Relaxed structures from a DFT study of gaseous LaOBr; name: bromooxolanthanum

They can include metastable forms and fragments. An ion may have rearranged or come apart. Learned potentials proposed many of the starting structures.

The neutral form of LaOBr (1 Br, 1 La and 1 O atoms, singlet), relaxed in ωB97X-D3(BJ):
3
pbc="F F F"
La -0.696 0.25 -0.459
O -0.867 -1.639 -0.241
Br 1.564 1.389 0.7

The cation of LaOBr (1 Br, 1 La and 1 O atoms, charge +1, doublet), relaxed in ωB97X-D3(BJ):
3
pbc="F F F"
La -0.719 0.325 -0.517
O -0.662 -1.767 -0.069
Br 1.381 1.441 0.586

The anion of LaOBr (1 Br, 1 La and 1 O atoms, charge -1, doublet), relaxed in ωB97X-D3(BJ):
3
pbc="F F F"
La -0.707 0.205 -0.559
O -0.813 -1.693 -0.15
Br 1.52 1.488 0.709
